Relaxed structures: P63/mmc C(0001) on P63/m Si3N4(10-10)

12 cells of C(0001) on 3 of Si3N4(10-10), with [1-210] along [1-210]; the film is strained by +3.1% and +2.4% in the plane and +0.4% along its normal. The learned potential PET-MAD placed the film on the substrate, for up to three pairs of terminations. DFT then relaxed up to 6 Å on each side of the interface, with the rest of the substrate held and the rest of the film rigid, and the same atoms of each slab alone.

The strained slab of P63/mmc C(0001) alone (C96), relaxed in r2SCAN+rVV10:
96
Lattice="0 7.5971 0 -8.7082 0 0 0 0 24" pbc="T T F"
C -7.968 0.224 6.88
C -5.062 0.221 6.878
C -3.612 0.225 6.878
C -0.71 0.224 6.877
C -7.241 1.49 6.877
C -5.791 1.487 6.877
C -2.888 1.492 6.878
C -1.438 1.49 6.878
C -7.969 2.756 6.877
C -5.066 2.755 6.878
C -3.616 2.757 6.877
C -0.711 2.756 6.878
C -7.239 4.021 6.879
C -5.789 4.024 6.879
C -2.886 4.021 6.88
C -1.436 4.022 6.877
C -7.97 5.286 6.88
C -5.062 5.29 6.879
C -3.612 5.287 6.88
C -0.711 5.289 6.88
C -7.244 6.553 6.88
C -5.794 6.554 6.879
C -2.888 6.554 6.878
C -1.438 6.556 6.88
C -7.868 0.218 10.318
C -6.418 0.217 10.32
C -3.514 0.217 10.32
C -2.063 0.218 10.32
C -8.595 1.484 10.322
C -5.69 1.483 10.321
C -4.24 1.484 10.321
C -1.336 1.485 10.322
C -7.867 2.749 10.322
C -6.417 2.75 10.322
C -3.514 2.75 10.322
C -2.065 2.75 10.322
C -8.594 4.015 10.319
C -5.69 4.016 10.321
C -4.24 4.017 10.322
C -1.337 4.015 10.319
C -7.869 5.282 10.321
C -6.418 5.282 10.319
C -3.513 5.283 10.317
C -2.062 5.283 10.319
C -8.594 6.548 10.319
C -5.691 6.548 10.317
C -4.241 6.548 10.318
C -1.335 6.549 10.319
C -7.863 0.232 13.764
C -4.961 0.233 13.764
C -3.509 0.232 13.764
C -0.607 0.233 13.764
C -7.138 1.499 13.764
C -5.686 1.498 13.764
C -2.784 1.499 13.764
C -1.332 1.498 13.764
C -7.863 2.765 13.764
C -4.961 2.765 13.764
C -3.509 2.765 13.764
C -0.607 2.765 13.764
C -7.138 4.031 13.764
C -5.686 4.031 13.764
C -2.784 4.031 13.764
C -1.332 4.031 13.764
C -7.863 5.297 13.764
C -4.961 5.297 13.764
C -3.509 5.297 13.764
C -0.607 5.297 13.764
C -7.138 6.563 13.764
C -5.686 6.563 13.764
C -2.784 6.563 13.764
C -1.332 6.563 13.764
C -7.88 0.223 17.324
C -6.428 0.223 17.324
C -3.526 0.223 17.324
C -2.074 0.223 17.324
C -8.605 1.489 17.324
C -5.703 1.489 17.324
C -4.251 1.489 17.324
C -1.349 1.489 17.324
C -7.88 2.755 17.324
C -6.428 2.755 17.324
C -3.526 2.755 17.324
C -2.074 2.755 17.324
C -8.605 4.021 17.324
C -5.703 4.021 17.324
C -4.251 4.021 17.324
C -1.349 4.021 17.324
C -7.88 5.287 17.324
C -6.428 5.287 17.324
C -3.526 5.287 17.324
C -2.074 5.287 17.324
C -8.605 6.553 17.324
C -5.703 6.553 17.324
C -4.251 6.553 17.324
C -1.349 6.553 17.324
